Relaxed structures: R-3m Bi3Se4(0001) on Fm-3m PbSe(111)

2 cells of Bi3Se4(0001) on 2 of PbSe(111), with [1-210] along [1-10]; the film is strained by +0.4% and +0.4% in the plane and −0.6% along its normal. The learned potential PET-MAD placed the film on the substrate, for up to three pairs of terminations. DFT then relaxed up to 6 Å on each side of the interface, with the rest of the substrate held and the rest of the film rigid, and the same atoms of each slab alone.

The interface (6 Bi, 14 Pb and 22 Se atoms), relaxed in r2SCAN+rVV10:
42
Lattice="-2.1726 3.763 0 -6.5178 -3.763 0 0 0 50.4" pbc="T T F"
Pb -4.45 2.447 7.038
Se -2.262 1.203 8.414
Se -4.281 -2.464 8.532
Pb -4.404 -0.027 10.212
Pb -2.183 3.751 10.35
Se -6.569 -1.284 12.038
Se -2.119 -1.221 12.106
Pb -4.345 -2.509 13.848
Pb -2.173 1.254 13.848
Se -4.345 0 15.622
Se 0 0 15.622
Pb -6.518 -1.254 17.396
Pb -2.173 -1.254 17.396
Se -4.345 -2.509 19.17
Se -2.173 1.254 19.17
Pb -4.345 0 20.944
Pb 0 0 20.944
Se -6.518 -1.254 22.718
Se -2.173 -1.254 22.718
Pb -4.345 -2.509 24.492
Pb -2.173 1.254 24.492
Se -4.381 -0.021 26.237
Se -6.499 -3.752 26.278
Pb -6.512 -1.251 27.966
Pb -2.106 -1.216 28.118
Se -4.346 -2.508 29.849
Se -2.183 1.249 29.794
Pb -4.262 0.049 31.167
Se -6.562 -1.279 33.386
Se -2.174 -1.254 33.435
Bi -4.365 -2.519 34.766
Bi -2.148 1.27 34.81
Se -6.507 -3.755 36.727
Se -4.353 -0.003 36.731
Bi -6.49 -1.238 38.334
Bi -2.145 -1.238 38.334
Se -4.317 -2.49 39.956
Se -2.144 1.273 39.956
Bi -6.484 -3.743 41.926
Bi -4.311 0.02 41.926
Se -6.485 -1.234 43.307
Se -2.14 -1.234 43.307

The slab of Fm-3m PbSe(111) alone (14 Pb and 14 Se atoms), relaxed in r2SCAN+rVV10:
28
Lattice="-2.1726 3.763 0 -6.5178 -3.763 0 0 0 38.4" pbc="T T F"
Pb -4.45 2.447 7.065
Se -2.262 1.203 8.441
Se -4.281 -2.464 8.559
Pb -4.404 -0.027 10.239
Pb -2.183 3.751 10.377
Se -6.569 -1.284 12.065
Se -2.119 -1.221 12.133
Pb -4.345 -2.509 13.875
Pb -2.173 1.254 13.875
Se -4.345 0 15.649
Se 0 0 15.649
Pb -6.518 -1.254 17.423
Pb -2.173 -1.254 17.423
Se -4.345 -2.509 19.197
Se -2.173 1.254 19.197
Pb -4.345 0 20.971
Pb 0 0 20.971
Se -6.518 -1.254 22.745
Se -2.173 -1.254 22.745
Pb -4.345 -2.509 24.519
Pb -2.173 1.254 24.519
Se -6.487 -3.745 26.324
Se -4.384 -0.022 26.264
Pb -6.502 -1.247 27.989
Pb -2.114 -1.219 28.142
Se -2.21 1.234 29.811
Se -4.29 -2.477 29.936
Pb -4.231 0.065 31.258

The strained slab of R-3m Bi3Se4(0001) alone (6 Bi and 8 Se atoms), relaxed in r2SCAN+rVV10:
14
Lattice="-2.1726 3.763 0 -6.5178 -3.763 0 0 0 23.04" pbc="T T F"
Se -6.561 -1.279 6.597
Se -2.217 -1.279 6.595
Bi -4.361 -2.517 7.955
Bi -2.189 1.245 7.954
Se -4.377 -0.018 9.916
Se -0.032 -0.018 9.915
Bi -6.527 -1.26 11.519
Bi -4.354 2.503 11.519
Se -4.354 -2.513 13.142
Se -2.182 1.25 13.142
Bi -4.348 -0.003 15.112
Bi -2.176 3.76 15.112
Se -6.522 -1.256 16.492
Se -2.177 -1.256 16.492
